Relaxed point defects in CdSn3Ag2Se2S6 (R-3m)

Each is one defect in a periodic cell, named by the atoms that it adds and removes. Nearby atoms may have rearranged, and its site needn't be the most stable one. Unless it was free, the lattice is the bulk crystal's, which may come from another functional.

One Ag vacancy (Ag9Cd5S30Se10Sn15), relaxed in r2SCAN+rVV10:
69
Lattice="0 -8.9037 -6.2923 3.8554 2.2259 -12.5847 19.2771 6.6778 -18.877" pbc="T T T"
Sn 21.235 1.096 -34.606
Cd 19.325 2.198 -31.453
S 21.372 7.88 -29.759
S 15.412 -2.399 -29.725
S 21.146 1.148 -29.73
S 17.542 1.2 -29.737
S 19.299 4.245 -29.733
Sn 19.326 0.005 -28.32
Sn 17.351 3.336 -28.312
S 17.549 -1.188 -26.89
Se 19.28 2.227 -26.691
Ag 15.437 0.001 -26.544
Ag 19.28 6.648 -26.544
Ag 19.287 2.253 -23.792
Se 15.425 -0.01 -23.638
Se 19.282 6.681 -23.647
S 9.684 -3.324 -23.413
S 13.298 -3.27 -23.442
S 11.54 -0.227 -23.435
S 13.647 3.427 -23.434
S 17.18 3.446 -23.447
Ag 7.713 -4.456 -22.021
Sn 9.612 -1.164 -22.014
Sn 13.495 -1.132 -22.019
Sn 15.424 2.223 -22.019
Sn 17.353 5.578 -22.02
S 15.435 -2.059 -20.606
S 13.667 1 -20.591
S 17.2 1.019 -20.605
S 19.307 4.672 -20.604
Se 11.566 -2.236 -20.392
Se 15.423 4.456 -20.401
Ag 11.559 2.193 -20.249
Cd 3.907 -6.653 -18.887
Cd 7.712 -0.005 -18.873
Ag 11.568 -2.202 -17.497
Ag 15.41 4.444 -17.498
Se 7.71 -4.452 -17.348
Se 11.568 2.218 -17.348
S 3.869 -4.625 -17.166
S 5.961 -0.985 -17.154
S 9.471 -0.987 -17.153
S 7.72 2.176 -17.133
Sn 5.785 -5.568 -15.727
Sn 9.613 -5.554 -15.726
Sn 7.717 -2.246 -15.732
Sn 9.621 1.149 -15.72
Sn 5.813 1.157 -15.732
Sn 11.522 4.44 -15.719
S 5.939 -3.43 -14.3
S 9.475 -3.434 -14.28
S 11.549 0.2 -14.306
S 13.305 3.245 -14.302
S 9.701 3.297 -14.309
Se 3.861 -6.685 -14.106
Se 7.712 -0.005 -14.111
Ag 3.855 -2.195 -13.938
Cd 7.663 -4.484 -12.567
Cd 11.523 2.247 -12.586
Ag 7.716 -0.038 -11.221
Se 3.858 -2.228 -11.051
S 5.632 1.196 -10.862
Sn 1.949 -3.382 -9.442
Sn 3.854 0.013 -9.43
S 1.887 -7.813 -8.041
S 3.85 -4.41 -8.029
S 2.099 -1.246 -8.01
S 5.608 -1.249 -8.008
S 7.702 2.392 -7.997
